Relaxed surfaces of Ti8C3N (P63mc)

Miller indices refer to the conventional cell with roughly a = 6.1 Å, c = 9.9 Å. A slab's termination, or an adsorbate's site, needn't be the most stable one. Unless it was free, the lattice is the bulk crystal's, which may come from another functional.

A (10-11) slab (18 C, 6 N and 48 Ti atoms), relaxed in r2SCAN with the first 24 atoms held:
72
Lattice="6.0419 0 0 3.021 11.1463 0 0 0 27.9918" pbc="T T F"
Ti 1.53 3.556 11.97
Ti 4.512 3.556 11.97
C 3.021 2.056 12.176
Ti 1.586 0.527 12.397
Ti 4.456 0.527 12.397
Ti 6.042 6.08 12.436
Ti 3.021 6.236 12.42
N 6.042 10.166 12.534
Ti 4.512 8.709 12.76
Ti 7.572 8.709 12.76
N 6.042 4.183 13.304
C 4.534 6.811 13.715
C 7.55 6.811 13.715
Ti 3.021 2.247 14.25
Ti 6.042 2.312 14.31
C 1.513 0.83 14.483
C 4.529 0.83 14.483
Ti 1.435 4.913 14.63
Ti 4.607 4.913 14.63
Ti 6.042 10.507 14.592
Ti 3.021 10.581 14.73
Ti 6.042 7.411 15.02
Ti 3.021 7.497 15.04
C 6.042 5.585 16.022
C 6.042 4.538 7.466
Ti 4.511 5.951 7.523
Ti 7.573 5.951 7.523
Ti 6.042 8.777 7.742
Ti 1.401 3.041 7.837
Ti 4.641 3.041 7.837
Ti 3.021 8.549 7.833
N 6.042 1.552 7.863
Ti 1.476 0.092 8.249
Ti 4.566 0.092 8.249
N 3.021 6.667 8.703
C 4.54 9.294 9.066
C 7.544 9.294 9.066
Ti 6.042 4.764 9.643
Ti 3.021 4.783 9.726
C 1.499 3.307 9.886
C 4.543 3.307 9.886
Ti 6.042 1.826 10.003
Ti 4.461 7.39 10
Ti 7.623 7.39 10
Ti 3.021 1.905 10.078
Ti 3.021 9.886 10.389
Ti 6.042 9.92 10.421
C 3.021 8.047 11.405
Ti 1.474 1.098 16.599
Ti 4.568 1.098 16.599
C 3.021 10.745 16.798
Ti 3.021 3.634 17.002
Ti 6.042 3.762 17.022
Ti 4.48 9.22 17.013
Ti 7.604 9.22 17.013
N 3.021 7.712 17.122
Ti 4.533 6.241 17.376
Ti 7.551 6.241 17.376
N 3.021 1.72 17.936
C 1.508 4.337 18.344
C 4.534 4.337 18.344
Ti 6.042 10.903 18.748
Ti 3.021 10.849 18.878
Ti 3.021 8.043 19.143
Ti 6.042 8.092 19.24
C 4.532 9.467 19.186
C 7.552 9.467 19.186
Ti 1.615 2.468 19.273
Ti 4.427 2.468 19.273
Ti 6.042 5.035 19.544
Ti 3.021 4.932 19.603
C 3.021 3.162 20.47

A (0001) slab (12 C, 4 N and 32 Ti atoms), relaxed in r2SCAN with the first 24 atoms held:
48
Lattice="6.0419 0 0 -3.021 5.2325 0 0 0 33.1164" pbc="T T F"
Ti -1.435 2.66 12.271
Ti 1.435 2.66 12.271
Ti 0 5.145 12.271
Ti 0 0 12.402
C 0 1.747 13.517
C -1.508 4.359 13.517
C 1.508 4.359 13.517
Ti 1.491 0.861 14.745
Ti 4.551 0.861 14.745
Ti 0 3.488 14.66
Ti 3.021 3.511 14.745
N 3.021 1.744 15.925
Ti 3.021 0.087 17.192
Ti 1.586 2.573 17.192
Ti 4.456 2.573 17.192
Ti 0 0 17.323
C 1.513 0.873 18.438
C 4.529 0.873 18.438
C 3.021 3.486 18.438
Ti 3.021 1.744 19.581
Ti 0 1.721 19.666
Ti -1.53 4.372 19.666
Ti 1.53 4.372 19.666
N 0 3.488 20.846
Ti 3.021 0.091 7.387
Ti 1.589 2.571 7.387
Ti 4.453 2.571 7.387
Ti 0 0 7.512
C 1.515 0.875 8.593
C 4.527 0.875 8.593
C 3.021 3.483 8.593
Ti 0 1.732 9.819
Ti 3.021 1.744 9.759
Ti -1.521 4.366 9.819
Ti 1.521 4.366 9.819
N 0 3.488 11.006
Ti -1.438 2.658 22.097
Ti 1.438 2.658 22.097
Ti 0 5.149 22.097
Ti 0 0 22.233
C 0 1.751 23.37
C -1.505 4.357 23.37
C 1.505 4.357 23.37
Ti 0 3.488 24.426
Ti 1.498 0.865 24.594
Ti 4.544 0.865 24.594
Ti 3.021 3.503 24.594
N 3.021 1.744 25.368

A (10-10) slab (12 C, 4 N and 32 Ti atoms), relaxed in r2SCAN:
48
Lattice="6.0419 0 0 0 9.8418 0 0 0 25.165" pbc="T T F"
Ti 3.021 9.655 7.53
Ti 0 9.771 7.488
C 1.501 1.111 8.132
C 4.541 1.111 8.132
Ti 1.54 7.255 8.414
Ti 4.502 7.255 8.414
Ti 3.021 2.212 9.026
C 0 6.008 9.016
Ti 0 2.204 9.18
N 3.021 8.444 9.152
Ti 1.56 9.708 9.939
Ti 4.482 9.708 9.939
Ti 1.436 4.848 10.021
Ti 4.606 4.848 10.021
C 3.021 1.146 10.812
N 0 3.562 10.801
Ti 0 7.226 10.846
Ti 3.021 7.299 10.919
Ti 1.549 2.378 11.679
Ti 4.493 2.378 11.679
C 1.497 6.062 11.742
C 4.544 6.062 11.742
Ti 0 4.81 12.497
Ti 3.021 0.038 12.564
Ti 3.021 4.959 12.601
Ti 0 9.731 12.668
C 1.497 1.141 13.423
C 4.544 1.141 13.423
Ti 1.549 7.299 13.486
Ti 4.493 7.299 13.486
Ti 3.021 2.378 14.246
Ti 0 2.305 14.319
C 3.021 6.067 14.353
N 0 8.483 14.364
Ti 1.436 9.769 15.144
Ti 4.606 9.769 15.144
Ti 1.56 4.787 15.226
Ti 4.482 4.787 15.226
N 3.021 3.523 16.013
Ti 0 7.124 15.985
C 0 1.087 16.149
Ti 3.021 7.133 16.139
Ti 1.54 2.334 16.751
Ti 4.502 2.334 16.751
C 1.501 6.031 17.033
C 4.541 6.031 17.033
Ti 3.021 4.734 17.635
Ti 0 4.85 17.677

A (10-12) slab (18 C, 6 N and 48 Ti atoms), relaxed in r2SCAN with the first 27 atoms held:
72
Lattice="6.0419 0 0 0 14.3658 0 0 0 25.2251" pbc="T T F"
C 3.021 4.969 10.706
Ti 3.021 10.09 10.935
Ti 0 2.779 11.055
Ti 3.021 2.933 11.09
Ti 0 10.116 11.09
N 0 0.705 11.266
C 1.513 11.516 11.304
C 4.529 11.516 11.304
Ti 3.021 12.933 11.54
Ti 0 12.975 11.617
Ti 1.53 5.165 12.207
Ti 4.512 5.165 12.207
C 1.508 3.061 12.501
C 4.534 3.061 12.501
N 0 6.617 12.461
Ti 1.435 0.969 12.757
Ti 4.607 0.969 12.757
Ti 1.435 8.088 12.817
Ti 4.607 8.088 12.817
C 0 9.607 13.099
Ti 1.491 11.094 13.387
Ti 4.551 11.094 13.387
Ti 0 3.209 13.93
Ti 3.021 3.284 13.976
C 0 1.157 14.29
Ti 0 6.278 14.519
Ti 3.021 13.334 14.639
Ti 0 14.1 7.518
Ti 3.021 14.076 7.536
C 1.512 1.115 7.597
C 4.53 1.115 7.597
Ti 3.021 6.501 7.553
Ti 0 6.864 7.582
N 3.021 4.509 7.84
Ti 3.021 2.497 7.98
Ti 0 2.432 8.064
Ti 1.565 8.983 8.668
Ti 4.477 8.983 8.668
N 3.021 10.477 8.832
C 1.512 6.873 8.905
C 4.53 6.873 8.905
Ti 1.561 4.79 9.219
Ti 4.481 4.79 9.219
Ti 1.597 11.901 9.237
Ti 4.445 11.901 9.237
C 3.021 13.43 9.481
Ti 1.491 0.573 9.779
Ti 4.551 0.573 9.779
Ti 0 7.058 10.397
Ti 3.021 7.056 10.356
Ti 3.021 6.24 14.619
Ti 0 13.47 14.661
C 1.516 7.69 14.851
C 4.526 7.69 14.851
N 3.021 11.244 14.911
Ti 0 9.098 15.11
Ti 3.021 9.136 15.123
Ti 1.507 1.409 15.744
Ti 4.535 1.409 15.744
N 3.021 2.807 16.149
C 1.52 13.632 16.101
C 4.522 13.632 16.101
Ti 1.635 4.292 16.248
Ti 4.407 4.292 16.248
Ti 1.609 11.515 16.427
Ti 4.432 11.515 16.427
C 3.021 5.758 16.772
Ti 1.616 7.303 16.829
Ti 4.426 7.303 16.829
Ti 0 13.681 17.44
Ti 3.021 13.765 17.467
C 3.021 11.875 17.799

A (20-21) slab (30 C, 10 N and 80 Ti atoms), relaxed in r2SCAN with the first 49 atoms held:
120
Lattice="6.0419 0 0 3.021 20.3672 0 0 0 28.6064" pbc="T T F"
N 6.042 2.511 11.626
Ti 3.021 11.248 12.144
Ti 6.042 11.337 12.144
Ti 1.53 1.144 12.177
Ti 4.512 1.144 12.177
Ti 1.586 8.727 12.331
Ti 4.456 8.727 12.331
Ti 6.042 19.026 12.407
Ti 3.021 18.877 12.458
Ti 6.042 6.045 12.566
Ti 3.021 6.121 12.609
Ti 4.551 16.313 12.576
Ti 7.533 16.313 12.576
C 1.508 4.716 13.114
C 4.534 4.716 13.114
C 6.042 14.899 13.117
C 3.021 9.697 13.534
C 4.529 19.879 13.537
C 7.554 19.879 13.537
Ti 6.042 3.31 13.553
Ti 3.021 3.414 13.671
Ti 4.607 13.46 13.68
Ti 7.477 13.46 13.68
N 3.021 17.227 13.733
N 6.042 12.023 14.155
Ti 6.042 0.393 14.673
Ti 3.021 0.481 14.672
Ti 4.512 10.656 14.705
Ti 7.572 10.656 14.705
Ti 3.021 8.17 14.935
Ti 4.456 18.238 14.859
Ti 7.628 18.238 14.859
Ti 6.042 8.021 14.986
Ti 1.53 5.458 15.105
Ti 4.512 5.458 15.105
Ti 3.021 15.633 15.138
Ti 6.042 15.556 15.094
C 3.021 4.043 15.645
C 4.534 14.228 15.642
C 7.55 14.228 15.642
C 1.508 9.023 16.066
C 4.534 9.023 16.066
Ti 6.042 12.822 16.081
C 3.021 19.208 16.062
Ti 1.586 2.605 16.208
Ti 4.456 2.605 16.208
Ti 3.021 12.926 16.199
N 6.042 6.371 16.262
N 3.021 1.167 16.683
Ti 6.042 20.125 7.486
Ti 3.021 20.242 7.481
Ti 4.56 17.582 7.705
Ti 7.524 17.582 7.705
C 3.021 16.207 7.969
C 1.501 0.848 8.411
C 4.541 0.848 8.411
Ti 4.423 14.833 8.673
Ti 7.661 14.833 8.673
N 6.042 18.532 8.731
N 3.021 13.396 9.036
Ti 3.021 1.674 9.566
Ti 6.042 1.613 9.711
Ti 4.502 12.074 9.742
Ti 7.582 12.074 9.742
Ti 6.042 9.567 9.816
Ti 4.584 19.544 9.831
Ti 7.499 19.544 9.831
Ti 3.021 9.366 9.955
Ti 3.021 16.919 10.034
Ti 6.042 16.959 10.121
Ti 1.526 6.752 10.231
Ti 4.516 6.752 10.231
C 6.042 5.36 10.478
C 4.518 15.569 10.609
C 7.566 15.569 10.609
C 3.021 0.188 11.015
C 4.541 10.372 10.99
C 7.543 10.372 10.99
Ti 3.021 14.156 11.061
Ti 6.042 14.257 11.118
Ti 1.429 3.973 11.153
Ti 4.613 3.973 11.153
N 3.021 7.732 11.212
Ti 6.042 9.909 17.22
Ti 3.021 10.008 17.161
Ti 4.53 20.156 17.238
Ti 7.554 20.156 17.238
Ti 1.432 7.4 17.388
Ti 4.61 7.4 17.388
Ti 6.042 4.649 17.511
Ti 6.042 17.534 17.456
Ti 3.021 17.662 17.45
Ti 4.493 14.972 17.636
Ti 7.591 14.972 17.636
Ti 3.021 4.637 17.654
C 3.021 13.553 18.17
C 1.507 3.351 18.263
C 4.535 3.351 18.263
Ti 3.021 1.957 18.564
Ti 6.042 2.018 18.629
C 4.528 18.518 18.61
C 7.555 18.518 18.61
C 6.042 8.257 18.666
Ti 4.476 12.085 18.697
Ti 7.607 12.085 18.697
N 6.042 15.876 18.793
N 3.021 10.658 19.155
Ti 1.54 9.315 19.565
Ti 4.502 9.315 19.565
Ti 3.021 19.47 19.619
Ti 6.042 19.378 19.706
Ti 4.637 16.9 19.93
Ti 7.447 16.9 19.93
Ti 6.042 14.136 20.003
Ti 3.021 14.106 20.162
C 4.541 12.823 20.758
C 7.543 12.823 20.758
C 6.042 17.842 20.943
Ti 3.021 11.417 21.023
Ti 6.042 11.516 21.08

A (20-23) slab (30 C, 10 N and 80 Ti atoms), relaxed in r2SCAN with the first 50 atoms held:
120
Lattice="6.0419 0 0 3.021 25.1765 0 0 0 26.3157" pbc="T T F"
Ti 4.607 16.948 11.338
Ti 7.477 16.948 11.338
Ti 6.042 4.278 11.441
Ti 3.021 4.435 11.454
N 6.042 2.254 11.946
Ti 1.53 6.803 12.242
Ti 4.512 6.803 12.242
Ti 6.042 19.332 12.18
Ti 3.021 19.413 12.215
N 6.042 8.276 12.287
Ti 6.042 22.453 12.327
Ti 1.435 9.783 12.429
Ti 4.607 9.783 12.429
Ti 3.021 0.178 12.521
C 6.042 11.327 12.492
Ti 3.021 22.501 12.477
C 4.534 23.918 12.489
C 7.55 23.918 12.489
Ti 6.042 0.23 12.592
Ti 4.551 12.839 12.565
Ti 7.533 12.839 12.565
C 1.508 4.762 12.832
C 4.534 4.762 12.832
C 6.042 17.352 12.829
Ti 1.435 2.728 13.384
Ti 4.607 2.728 13.384
Ti 3.021 15.235 13.486
Ti 6.042 15.392 13.5
N 3.021 13.211 13.991
Ti 6.042 5.112 14.226
Ti 3.021 5.193 14.261
Ti 4.551 17.76 14.288
Ti 7.533 17.76 14.288
N 3.021 19.233 14.332
Ti 6.042 8.234 14.372
Ti 3.021 8.282 14.522
C 1.508 9.698 14.535
C 4.534 9.698 14.535
Ti 4.456 20.74 14.475
Ti 7.628 20.74 14.475
C 3.021 22.284 14.538
Ti 6.042 11.135 14.566
Ti 3.021 11.187 14.637
Ti 4.512 23.796 14.611
Ti 7.572 23.796 14.611
C 6.042 3.133 14.875
C 4.529 15.719 14.878
C 7.554 15.719 14.878
Ti 4.456 13.685 15.429
Ti 7.628 13.685 15.429
Ti 3.021 7.669 7.436
Ti 6.042 7.891 7.443
N 3.021 5.83 7.924
N 3.021 11.632 8.158
Ti 1.571 10.134 8.252
Ti 4.471 10.134 8.252
C 3.021 14.634 8.317
Ti 1.618 13.097 8.414
Ti 4.424 13.097 8.414
Ti 4.553 16.005 8.631
Ti 7.53 16.005 8.631
C 1.513 8.059 8.765
C 4.529 8.059 8.765
Ti 1.621 6.002 9.226
Ti 4.421 6.002 9.226
Ti 6.042 18.498 9.424
Ti 3.021 18.748 9.377
N 6.042 16.491 9.923
Ti 3.021 8.447 10.173
Ti 6.042 8.396 10.197
N 6.042 22.565 10.186
C 3.021 0.404 10.342
Ti 3.021 11.501 10.321
Ti 4.56 21.06 10.311
Ti 7.524 21.06 10.311
Ti 6.042 11.558 10.402
Ti 4.639 24.036 10.424
Ti 7.444 24.036 10.424
C 4.522 12.978 10.472
C 7.562 12.978 10.472
Ti 3.021 14.459 10.505
Ti 1.489 1.795 10.625
Ti 4.553 1.795 10.625
Ti 6.042 14.452 10.591
C 3.021 6.374 10.742
C 4.521 18.997 10.775
C 7.563 18.997 10.775
Ti 3.021 1.038 15.479
Ti 6.042 1.157 15.519
N 6.042 24.16 16.056
Ti 3.021 16.059 16.233
Ti 6.042 16.177 16.198
Ti 1.513 3.534 16.32
Ti 4.529 3.534 16.32
N 3.021 5.04 16.326
Ti 3.021 19.193 16.37
Ti 1.565 6.542 16.515
Ti 4.477 6.542 16.515
Ti 6.042 19.228 16.475
Ti 6.042 22.08 16.485
C 3.021 8.107 16.6
Ti 1.606 9.67 16.612
Ti 4.436 9.67 16.612
Ti 3.021 22.006 16.608
C 3.021 14.162 16.724
C 4.534 20.594 16.659
C 7.55 20.594 16.659
C 1.507 1.488 16.925
C 4.535 1.488 16.925
Ti 4.638 24.659 17.5
Ti 7.446 24.659 17.5
Ti 6.042 1.958 18.232
Ti 3.021 1.854 18.269
Ti 3.021 4.977 18.371
Ti 6.042 4.977 18.409
Ti 6.042 7.763 18.537
Ti 3.021 7.785 18.632
C 1.505 6.391 18.701
C 4.537 6.391 18.701
C 6.042 25.13 18.802

A (20-23) slab (30 C, 10 N and 80 Ti atoms), relaxed in r2SCAN with the first 40 atoms held:
120
Lattice="6.0419 0 0 3.021 25.1765 0 0 0 24.8246" pbc="T T F"
Ti 1.53 1.882 10.52
Ti 4.512 1.882 10.52
Ti 6.042 14.449 10.546
C 3.021 6.395 10.784
C 4.534 18.981 10.787
C 7.55 18.981 10.787
Ti 4.607 16.948 11.338
Ti 7.477 16.948 11.338
Ti 6.042 4.278 11.441
Ti 3.021 4.435 11.454
N 6.042 2.254 11.946
Ti 1.53 6.803 12.242
Ti 4.512 6.803 12.242
Ti 6.042 19.332 12.18
Ti 3.021 19.413 12.215
N 6.042 8.276 12.287
Ti 6.042 22.453 12.327
Ti 1.435 9.783 12.429
Ti 4.607 9.783 12.429
Ti 3.021 0.178 12.521
C 6.042 11.327 12.492
Ti 3.021 22.501 12.477
C 4.534 23.918 12.489
C 7.55 23.918 12.489
Ti 6.042 0.23 12.592
Ti 4.551 12.839 12.565
Ti 7.533 12.839 12.565
C 1.508 4.762 12.832
C 4.534 4.762 12.832
C 6.042 17.352 12.829
Ti 1.435 2.728 13.384
Ti 4.607 2.728 13.384
Ti 3.021 15.235 13.486
Ti 6.042 15.392 13.5
N 3.021 13.211 13.991
Ti 6.042 5.112 14.226
Ti 3.021 5.193 14.261
Ti 4.551 17.76 14.288
Ti 7.533 17.76 14.288
N 3.021 19.233 14.332
Ti 6.042 7.839 7.412
Ti 3.021 7.416 7.45
N 3.021 5.468 8.027
Ti 1.567 10.062 8.229
Ti 4.475 10.062 8.229
N 3.021 11.579 8.151
C 1.514 2.034 8.299
C 4.528 2.034 8.299
C 3.021 14.6 8.304
Ti 3.021 22.698 8.343
Ti 3.021 0.577 8.415
Ti 1.62 13.057 8.402
Ti 4.422 13.057 8.402
Ti 6.042 22.501 8.389
Ti 6.042 0.603 8.457
Ti 6.042 3.39 8.521
Ti 3.021 3.464 8.467
Ti 4.548 15.987 8.615
Ti 7.536 15.987 8.615
C 1.509 7.991 8.73
C 4.533 7.991 8.73
C 3.021 20.764 8.817
Ti 1.567 5.972 9.337
Ti 4.475 5.972 9.337
Ti 6.042 18.514 9.423
Ti 3.021 18.761 9.358
N 6.042 16.495 9.904
Ti 3.021 8.393 10.135
Ti 6.042 8.41 10.174
Ti 4.523 21.041 10.209
Ti 7.561 21.041 10.209
Ti 3.021 11.482 10.31
N 6.042 22.503 10.344
Ti 6.042 11.553 10.397
Ti 4.589 24.006 10.355
Ti 7.495 24.006 10.355
C 3.021 0.382 10.452
C 4.52 12.961 10.465
C 7.564 12.961 10.465
Ti 3.021 14.442 10.488
Ti 6.042 8.229 14.394
Ti 3.021 8.2 14.481
C 1.516 9.677 14.499
C 4.526 9.677 14.499
Ti 4.479 20.751 14.483
Ti 7.605 20.751 14.483
C 3.021 22.291 14.543
Ti 3.021 11.144 14.554
Ti 6.042 11.109 14.557
Ti 4.492 23.799 14.617
Ti 7.592 23.799 14.617
C 6.042 3.139 14.901
C 4.532 15.695 14.908
C 7.552 15.695 14.908
Ti 3.021 1.097 15.462
Ti 6.042 1.177 15.541
Ti 4.423 13.658 15.499
Ti 7.661 13.658 15.499
N 6.042 24.224 15.979
Ti 3.021 16.064 16.249
Ti 6.042 16.195 16.198
Ti 1.545 3.522 16.284
Ti 4.497 3.522 16.284
Ti 1.636 6.506 16.35
Ti 4.406 6.506 16.35
Ti 3.021 19.239 16.376
N 3.021 4.99 16.474
Ti 1.618 9.568 16.514
Ti 4.424 9.568 16.514
Ti 6.042 19.276 16.475
Ti 6.042 22.149 16.534
Ti 3.021 22.079 16.617
C 3.021 8.03 16.687
C 4.534 20.647 16.669
C 7.55 20.647 16.669
C 1.55 1.522 16.796
C 4.491 1.522 16.796
C 3.021 14.172 16.787
Ti 4.628 24.772 17.346
Ti 7.456 24.772 17.346

A (10-13) slab (24 C, 8 N and 64 Ti atoms), relaxed in r2SCAN with the first 46 atoms held:
96
Lattice="6.0419 0 0 3.021 18.5276 0 0 0 28.5365" pbc="T T F"
Ti 3.021 7.848 11.62
Ti 4.456 17.075 11.643
Ti 7.628 17.075 11.643
C 1.508 0.649 11.796
C 4.534 0.649 11.796
Ti 6.042 7.844 11.777
Ti 1.53 2.77 11.915
Ti 4.512 2.77 11.915
C 1.513 9.176 12.258
C 4.529 9.176 12.258
N 6.042 4.145 12.446
Ti 3.021 10.521 12.764
Ti 6.042 10.547 12.848
N 6.042 12.67 12.909
Ti 1.435 5.52 13.079
Ti 4.607 5.52 13.079
Ti 6.042 14.747 13.103
Ti 6.042 0.518 13.227
Ti 3.021 14.891 13.167
C 3.021 16.963 13.184
Ti 3.021 0.583 13.287
C 6.042 6.956 13.65
Ti 1.491 8.359 14.22
Ti 4.551 8.359 14.22
Ti 6.042 3.415 14.399
Ti 4.607 12.642 14.423
Ti 7.477 12.642 14.423
Ti 3.021 3.41 14.557
C 4.534 14.743 14.576
C 7.55 14.743 14.576
Ti 4.512 16.865 14.695
Ti 7.572 16.865 14.695
C 1.508 4.743 15.038
C 4.534 4.743 15.038
N 6.042 18.24 15.225
Ti 6.042 6.087 15.543
Ti 3.021 6.113 15.627
N 3.021 8.237 15.688
Ti 1.586 1.087 15.859
Ti 4.456 1.087 15.859
Ti 3.021 10.314 15.882
Ti 6.042 10.458 15.947
C 6.042 12.53 15.963
Ti 6.042 14.612 16.006
Ti 3.021 14.677 16.067
C 3.021 2.523 16.429
N 3.021 3.309 7.529
Ti 3.021 5.208 7.664
Ti 6.042 5.389 7.748
Ti 1.611 3.076 8.818
Ti 4.431 3.076 8.818
C 1.516 5.147 9.061
C 4.526 5.147 9.061
Ti 1.566 7.258 9.238
Ti 4.476 7.258 9.238
N 3.021 8.702 9.633
Ti 6.042 0.612 10.335
Ti 3.021 0.834 10.42
C 3.021 2.882 10.369
Ti 4.428 9.989 10.357
Ti 7.656 9.989 10.357
N 3.021 17.248 10.358
Ti 3.021 5.036 10.519
Ti 6.042 4.993 10.527
C 3.021 11.47 10.789
Ti 4.553 12.68 11.515
Ti 7.531 12.68 11.515
Ti 1.609 4.017 16.977
Ti 4.433 4.017 16.977
Ti 6.042 17.519 17.186
Ti 1.616 8.161 17.266
Ti 4.426 8.161 17.266
Ti 3.021 17.48 17.289
C 4.536 10.272 17.37
C 7.548 10.272 17.37
Ti 4.53 12.417 17.463
Ti 7.554 12.417 17.463
C 1.512 0.314 17.821
C 4.53 0.314 17.821
N 3.021 13.823 17.959
Ti 3.021 1.652 18.299
Ti 6.042 1.601 18.414
C 3.021 8.22 18.647
Ti 4.478 15.177 18.626
Ti 7.606 15.177 18.626
Ti 3.021 10.185 18.758
Ti 6.042 10.288 18.759
C 3.021 16.602 19.199
Ti 4.44 18.015 19.733
Ti 7.644 18.015 19.733
Ti 3.021 13.085 19.867
Ti 6.042 13.067 19.919
C 4.537 14.309 20.642
C 7.547 14.309 20.642
Ti 6.042 15.672 20.938
Ti 3.021 15.644 21.034

A (10-14) slab (30 C, 10 N and 80 Ti atoms), relaxed in r2SCAN with the first 72 atoms held:
120
Lattice="6.0419 0 0 0 23.1284 0 0 0 29.9703" pbc="T T F"
N 3.021 15.674 11.803
Ti 1.53 1.23 11.854
Ti 4.512 1.23 11.854
C 3.021 9.912 11.852
Ti 3.021 6.307 12.17
Ti 3.021 17.713 12.245
Ti 0 6.283 12.326
Ti 0 17.847 12.326
N 0 2.532 12.545
Ti 1.53 11.237 12.586
Ti 4.512 11.237 12.586
C 0 19.902 12.592
Ti 0 21.965 12.885
C 1.513 7.548 12.964
C 4.529 7.548 12.964
Ti 3.021 22.022 12.952
Ti 1.435 3.82 13.34
Ti 4.607 3.82 13.34
Ti 1.586 15.464 13.302
Ti 4.456 15.464 13.302
Ti 3.021 8.822 13.627
Ti 0 8.838 13.714
C 1.513 17.532 13.707
C 4.529 17.532 13.707
N 0 10.939 14.03
C 0 5.177 14.078
Ti 1.491 19.623 14.08
Ti 4.551 19.623 14.08
Ti 0 1.572 14.397
Ti 0 12.977 14.471
Ti 3.021 1.548 14.553
Ti 3.021 13.112 14.553
Ti 1.491 6.501 14.813
Ti 4.551 6.501 14.813
C 3.021 15.167 14.819
N 3.021 20.925 14.772
Ti 3.021 17.23 15.112
C 1.508 2.813 15.19
C 4.534 2.813 15.19
Ti 0 17.287 15.179
Ti 1.435 10.729 15.529
Ti 4.607 10.729 15.529
Ti 1.586 22.214 15.566
Ti 4.456 22.214 15.566
Ti 0 4.087 15.854
Ti 3.021 4.103 15.941
C 1.508 12.797 15.933
C 4.534 12.797 15.933
C 3.021 0.442 16.305
N 3.021 6.204 16.256
Ti 1.53 14.888 16.307
Ti 4.512 14.888 16.307
Ti 3.021 19.965 16.624
Ti 3.021 8.242 16.698
Ti 0 8.377 16.779
Ti 0 19.941 16.779
Ti 1.53 1.766 17.039
Ti 4.512 1.766 17.039
C 0 10.432 17.045
N 0 16.19 16.998
Ti 0 12.495 17.338
Ti 3.021 12.552 17.406
C 1.513 21.206 17.417
C 4.529 21.206 17.417
Ti 1.586 5.994 17.756
Ti 4.456 5.994 17.756
Ti 1.435 17.479 17.793
Ti 4.607 17.479 17.793
Ti 3.021 22.481 18.08
C 1.513 8.061 18.16
C 4.529 8.061 18.16
Ti 0 22.496 18.167
N 3.021 2.287 7.564
Ti 3.021 4.155 7.925
Ti 0 4.328 8.031
Ti 1.611 1.903 8.816
Ti 4.431 1.903 8.816
C 1.515 3.93 9.305
C 4.527 3.93 9.305
Ti 1.565 6.004 9.737
Ti 4.477 6.004 9.737
N 0 20.511 9.778
Ti 0 22.412 9.998
Ti 3.021 22.624 10.121
C 3.021 1.53 10.335
N 3.021 7.393 10.302
Ti 0 3.602 10.743
Ti 3.021 3.646 10.74
Ti 1.408 20.202 11.04
Ti 4.634 20.202 11.04
Ti 1.609 8.569 11.173
Ti 4.433 8.569 11.173
C 1.503 22.258 11.45
C 4.539 22.258 11.45
Ti 1.509 10.156 18.52
Ti 4.533 10.156 18.52
C 0 18.84 18.547
Ti 0 15.241 18.855
Ti 3.021 15.187 18.961
C 3.021 5.849 19.125
N 3.021 11.482 19.185
Ti 1.434 20.192 19.227
Ti 4.608 20.192 19.227
Ti 3.021 7.772 19.525
Ti 0 7.877 19.543
C 1.509 16.471 19.648
C 4.533 16.471 19.648
Ti 1.563 12.741 20.012
Ti 4.479 12.741 20.012
Ti 0 17.738 20.292
Ti 3.021 17.682 20.389
C 3.021 14.086 20.751
Ti 0 10.492 21.039
Ti 3.021 10.514 20.989
Ti 1.602 15.426 21.449
Ti 4.44 15.426 21.449
C 1.505 11.636 21.908
C 4.537 11.636 21.908
Ti 0 12.951 22.368
Ti 3.021 12.914 22.456

A (11-22) slab (24 C, 8 N and 64 Ti atoms), relaxed in r2SCAN with the first 36 atoms held:
96
Lattice="10.465 0 0 0 11.5484 0 0 0 25.6412" pbc="T T F"
Ti 5.32 0.924 11.205
Ti 4.372 3.833 11.195
Ti 9.604 3.812 11.229
Ti 10.377 6.698 11.205
Ti 0.861 9.607 11.195
Ti 6.093 9.586 11.229
Ti 0 1.035 11.273
Ti 5.232 6.81 11.273
C 8.718 1.986 11.857
C 6.979 7.76 11.857
Ti 7.805 0.173 12.427
Ti 7.892 5.947 12.427
Ti 1.721 3.032 12.499
Ti 6.977 2.959 12.455
Ti 8.721 8.734 12.455
Ti 3.511 8.806 12.499
Ti 2.573 0.094 12.557
Ti 2.66 5.868 12.557
C 0.873 1.194 13.146
C 6.106 1.196 13.142
N 3.488 4.037 13.116
C 4.359 6.968 13.146
C 9.592 6.971 13.142
N 1.744 9.812 13.116
Ti 4.372 2.232 13.803
Ti 9.604 2.252 13.77
Ti 5.145 5.117 13.779
Ti 0 5.229 13.848
Ti 0.861 8.006 13.803
Ti 6.093 8.026 13.77
Ti 0.087 10.892 13.779
Ti 5.232 11.003 13.848
C 3.486 0.405 14.431
C 1.747 6.179 14.431
Ti 2.66 4.367 15.002
Ti 2.573 10.141 15.002
Ti 2.551 3.314 7.525
Ti 2.682 9.088 7.525
Ti 3.338 0.429 7.562
Ti 1.894 6.204 7.562
C 0.835 4.396 7.935
C 4.398 10.17 7.935
N 1.676 1.497 7.956
N 3.556 7.272 7.956
Ti 0.107 2.566 8.68
Ti 5.213 2.638 8.668
Ti 5.125 8.341 8.68
Ti 0.02 8.413 8.668
Ti 9.636 5.309 8.762
Ti 4.296 5.465 8.761
Ti 6.061 11.083 8.762
Ti 0.936 11.239 8.761
C 3.494 3.603 9.311
C 1.738 9.377 9.311
Ti 2.578 1.781 9.905
Ti 1.728 4.613 9.918
Ti 2.655 7.555 9.905
Ti 3.505 10.387 9.918
Ti 7.806 1.7 10.005
Ti 6.934 4.612 10.019
Ti 7.892 7.474 10.005
Ti 8.763 10.386 10.019
C 6.098 2.774 10.541
N 8.689 5.637 10.529
C 9.599 8.548 10.541
N 7.008 11.411 10.529
C 0.874 2.797 10.596
C 4.359 8.571 10.596
Ti 1.736 1.363 15.025
Ti 7.827 4.33 15.048
Ti 3.496 7.137 15.025
Ti 7.871 10.104 15.048
Ti 6.93 1.462 15.095
Ti 8.768 7.237 15.095
N 8.709 2.472 15.668
C 9.591 5.381 15.744
N 6.989 8.246 15.668
C 6.106 11.156 15.744
C 4.31 5.387 15.789
C 0.922 11.161 15.789
Ti 9.553 0.597 16.201
Ti 4.419 0.684 16.239
Ti 6.144 6.371 16.201
Ti 0.814 6.458 16.239
Ti 10.332 3.54 16.378
Ti 5.236 3.662 16.359
Ti 5.365 9.314 16.378
Ti 10.461 9.436 16.359
C 6.906 4.59 17.059
C 8.791 10.364 17.059
Ti 7.859 2.817 17.49
Ti 7.838 8.591 17.49
Ti 8.667 5.491 17.573
Ti 7.031 11.265 17.573
C 9.437 3.771 18.116
C 6.261 9.545 18.116
